Relaxed surfaces of PdCdSn2O6 (Cmmm)

Miller indices refer to the conventional cell with roughly a = 7.3 Å, b = 10.3 Å, c = 3.2 Å. A slab's termination, or an adsorbate's site, needn't be the most stable one. Unless it was free, the lattice is the bulk crystal's, which may come from another functional.

A (021) slab (4 Cd, 24 O, 4 Pd and 8 Sn atoms), relaxed in r2SCAN+rVV10:
40
Lattice="7.1427 0 0 -3.2648 6.3529 0 0 0 23.9925" pbc="T T F"
O -0.113 1.911 7.28
O 2.127 5.58 7.28
O 3.942 1.954 7.383
Cd 1.96 3.164 7.807
Pd -3.261 6.351 7.894
Sn 3.734 0.015 8.005
Sn 5.571 3.025 8.005
O -0.059 4.396 8.273
O 1.813 0.629 8.543
O 4.148 4.453 8.543
O 3.955 0.216 10.023
O 5.494 2.737 10.023
O 2.411 2.888 10.114
Sn 2.087 0.893 10.597
Cd 0.486 4.063 10.635
Sn 4.038 4.089 10.597
Pd 5.697 0.882 10.7
O -1.473 5.259 11.088
O 0.293 1.547 11.361
O 2.636 5.385 11.361
O 2.502 1.107 12.632
O 4.037 3.622 12.632
O 1.003 3.748 12.904
Pd 4.24 1.772 13.292
Sn 0.708 1.761 13.395
Cd -0.956 4.943 13.358
Sn 2.635 4.918 13.395
O -2.881 6.119 13.878
O -1.16 2.439 13.97
O 1.179 6.27 13.97
O 0.981 2.025 15.449
O 2.525 4.554 15.449
O -0.411 4.611 15.72
Sn -0.939 2.639 15.988
Sn 1.101 5.982 15.988
Pd 2.791 2.656 16.099
Cd -2.43 5.843 16.185
O 5.995 0.7 16.61
O 2.908 0.743 16.712
O 4.546 3.427 16.712
